Relaxed point defects in LaAg5In (Pnma)

Each is one defect in a periodic cell, named by the atoms that it adds and removes. Nearby atoms may have rearranged, and its site needn't be the most stable one. Unless it was free, the lattice is the bulk crystal's, which may come from another functional.

One Ag vacancy (Ag39In8La8), relaxed in r2SCAN:
55
Lattice="9.0985 -5.6329 0 18.197 0 0 0 0 11.4201" pbc="T T T"
Ag 3.702 -1.397 0.202
Ag 12.8 -1.42 0.202
La 11.261 -4.225 0.678
La 20.391 -4.225 0.683
Ag 9.723 -1.401 0.997
Ag 18.821 -1.415 0.997
In 7.78 -4.225 1.668
In 16.876 -4.225 1.691
Ag 14.25 -5.594 2.224
Ag 23.357 -5.605 2.203
Ag 14.25 -2.856 2.224
Ag 5.16 -2.844 2.203
Ag 7.457 -1.405 2.772
Ag 16.555 -1.412 2.772
Ag 2.906 -1.396 2.94
Ag 12.005 -1.42 2.94
Ag 9.716 -5.599 3.481
Ag 18.814 -5.601 3.494
Ag 9.716 -2.85 3.481
Ag 18.814 -2.848 3.494
In 21.439 -4.225 4.04
In 12.376 -4.225 4.235
Ag 5.175 -1.399 4.69
Ag 14.274 -1.417 4.69
La 24.917 -4.225 5.025
La 15.771 -4.225 5.132
Ag 8.281 -1.403 5.499
Ag 17.379 -1.413 5.499
Ag 9.924 -4.225 5.9
Ag 19.069 -4.225 5.913
La 11.512 -1.484 6.396
La 2.413 -1.333 6.396
Ag 22.104 -4.225 6.721
In 5.882 -1.422 7.373
In 14.98 -1.394 7.373
Ag 8.491 -2.784 7.913
Ag 17.595 -2.791 7.917
Ag 8.496 -0.025 7.917
Ag 17.59 -0.032 7.913
Ag 15.292 -4.225 8.496
Ag 24.384 -4.225 8.461
Ag 10.739 -4.225 8.649
Ag 19.846 -4.225 8.656
Ag 13.044 -2.8 9.168
Ag 22.139 -2.776 9.205
Ag 3.945 -0.016 9.168
Ag 13.04 -0.04 9.205
In 10.423 -1.42 9.737
In 19.521 -1.397 9.737
Ag 8.449 -4.225 10.407
Ag 17.593 -4.225 10.427
La 6.907 -1.394 10.725
La 16.005 -1.423 10.725
Ag 14.455 -4.225 11.222
Ag 23.59 -4.225 11.205

One interstitial H atom (Ag40HIn8La8), relaxed in r2SCAN with the lattice free:
57
Lattice="9.0606 5.5844 0.0384 -18.199 0.1245 -0.0142 -9.0126 -11.1685 11.3495" pbc="T T T"
Ag -5.393 4.37 0.196
Ag 3.532 4.481 0.232
La 2.246 1.496 0.648
La -6.991 1.612 0.699
Ag 0.606 4.306 1.016
Ag -8.559 4.454 0.988
In -1.326 1.428 1.659
In -10.442 1.488 1.669
Ag 5.105 2.781 2.156
Ag -3.99 2.851 2.158
Ag -13.03 0.145 2.292
Ag -3.943 0.105 2.267
Ag -1.664 -1.388 2.748
Ag -10.738 -1.346 2.727
Ag -15.312 -1.259 2.872
Ag -6.201 -1.301 2.939
Ag -8.481 -2.766 3.435
Ag -17.606 -2.688 3.426
Ag -8.515 0.129 3.496
Ag 0.598 0.063 3.507
In 3.2 1.45 4.031
In -5.902 1.517 4.04
Ag -3.94 -1.471 4.668
Ag -13.034 -1.417 4.67
La -11.44 -4.196 4.972
La -20.557 -4.131 4.998
Ag -9.948 -1.359 5.469
Ag -0.851 -1.42 5.484
Ag -8.241 -4.092 5.87
Ag -17.338 -4.032 5.854
La 2.368 -1.321 6.341
La -6.749 -1.256 6.366
Ag -14.249 -3.981 6.67
Ag -5.156 -4.035 6.668
In -12.287 -6.969 7.298
In -21.39 -6.902 7.307
Ag -9.674 -5.58 7.843
Ag -18.787 -5.515 7.831
Ag -0.584 -2.764 7.912
Ag -9.708 -2.686 7.903
Ag -11.988 -4.151 8.4
Ag -2.877 -4.192 8.467
Ag -16.525 -4.064 8.59
Ag -7.451 -4.106 8.611
Ag -5.159 -5.596 9.047
Ag -14.247 -5.557 9.072
Ag -14.199 -8.303 9.18
Ag -23.295 -8.233 9.183
In -16.863 -6.88 9.68
In -7.747 -6.94 9.67
Ag -18.795 -9.758 10.322
Ag -9.63 -9.906 10.351
La -11.199 -7.064 10.64
La -20.435 -6.948 10.691
Ag -21.721 -9.932 11.107
Ag -12.796 -9.822 11.143
H -4.501 -8.372 11.351
